Relaxed surfaces of PbCoTaW (I4/mmm)

Miller indices refer to the conventional cell with roughly a = 3.2 Å, c = 28.1 Å. A slab's termination, or an adsorbate's site, needn't be the most stable one. Unless it was free, the lattice is the bulk crystal's, which may come from another functional.

A (001) slab (4 Co, 4 Pb, 4 Ta and 4 W atoms, net moment 0.1 μB), relaxed in r2SCAN:
16
Lattice="3.1717 0 0 0 3.1717 0 0 0 41.5392" pbc="T T F"
Pb 1.586 1.586 7.454
Co 0 0 9.417
Ta 1.586 1.586 10.712
W 0 0 12.418
W 1.586 1.586 13.94
Ta 0 0 15.639
Co 1.586 1.586 16.957
Pb 0 0 18.897
Pb 0 0 22.642
Co 1.586 1.586 24.582
Ta 0 0 25.9
W 1.586 1.586 27.599
W 0 0 29.121
Ta 1.586 1.586 30.827
Co 0 0 32.122
Pb 1.586 1.586 34.085
